Ti7Co (Im-3m)

Ti7Co was modelled from V7Co (Im-3m; itself a constructed crystal) by replacing V by Ti.

We optimised the atoms and lattice with plane-wave r2SCAN in our DFT code, keeping the symmetry. For comparison we relaxed it with the hybrid HSE06 (our DFT code) and PBEsol (our DFT code).

Computing times, on virtual CPUs of a shared AMD EPYC server
Method | k-points | One run
r2SCAN (our DFT code) | 9×9×9 | 35 s on 1 CPU
PBEsol (our DFT code) | 9×9×9 | 22 s on 1 CPU
r2SCAN-L (VASP) | 9×9×9 | not given
r2SCAN+rVV10 (our DFT code) | 9×9×9 | 25 s on 1 CPU
HSE06 (our DFT code) | 7×7×7 | 51 s on 6 CPUs
HISS (our DFT code) | 7×7×7 | 52 s on 6 CPUs
RPA@r2SCAN (VASP) | n/a | not given
PBEsol+DMFT (w2dynamics) | 12×12×12 | not given
One run is the wall time to compute the 8-atom cell from scratch, at fixed geometry with those k-points, plus any analysis of its bands, orbitals and charges, which differs between methods. The RPA's time for a cell covers about twenty starts of its program, on the primitive cell and several k-meshes, which count as one run. DMFT's k-points and times are for primitive cells, which can have fewer atoms, and one run covers its bands and all the iterations of its loop.

A machine-learned potential finds that this structure, once disturbed, distorts and gains at least 54 meV per atom. The properties listed below are for a state with no moment on Co. HSE06 tends to make a metal's bands too wide and its moments too large, so a GGA is often nearer to measurement. The density of states is a broadened average over interpolated bands, and can be 20% or more from the value at the Fermi level itself.

Formation energy (eV/atom): r2SCAN gives 0.078, HSE06 gives 0.207, PBEsol gives 0.010
Volume per atom (Å³): r2SCAN gives 15.85, HSE06 gives 15.83, PBEsol gives 15.34
Density of states at E_F (states/eV per atom): r2SCAN gives 1.80, HSE06 gives 1.45, PBEsol gives 1.85
Highest phonon at Γ (cm⁻¹): PBEsol gives 255

It has no band gap in r2SCAN, and the states at the Fermi level are mainly Ti d. It has none in HSE06 or HISS either. Dynamical mean-field theory (PBEsol+DMFT in w2dynamics; U = 7.3 eV and J = 0.88 eV on Co d; U = 3.7 eV and J = 0.57 eV on Ti d) describes the paramagnet at 600 K. Such results depend on U and J. The paramagnet is a Fermi liquid. It has a mass enhancement of 1.3 and no large unscreened d moment.

At 0 K, PBEsol finds it unstable, with imaginary vibration at the zone centre (down to 164i cm⁻¹). In r2SCAN it is unstable against its elements. The RPA's numerical error is about 5 meV per atom in a crystal with a clear gap and 15 in one without, or at times three times that, so it doesn't resolve smaller differences. Its formation energies count from magnetic elements whose own energies can be 0.1 to 0.2 eV per atom off. In RPA@r2SCAN (VASP), at the r2SCAN geometry, this crystal's formation energy from the elements is 0.071 eV/atom.

The crystal is cubic (Im-3m). Its primitive cell in extended XYZ format, in Å:
8
Lattice="-3.165 3.165 3.165 3.165 -3.165 3.165 3.165 3.165 -3.165" pbc="T T T"
Ti 3.165 0 0
Ti 0 3.165 0
Ti 0 0 3.165
Ti 1.582 1.582 1.582
Ti -1.582 1.582 1.582
Ti 1.582 1.582 -1.582
Ti 1.582 -1.582 1.582
Co 0 0 0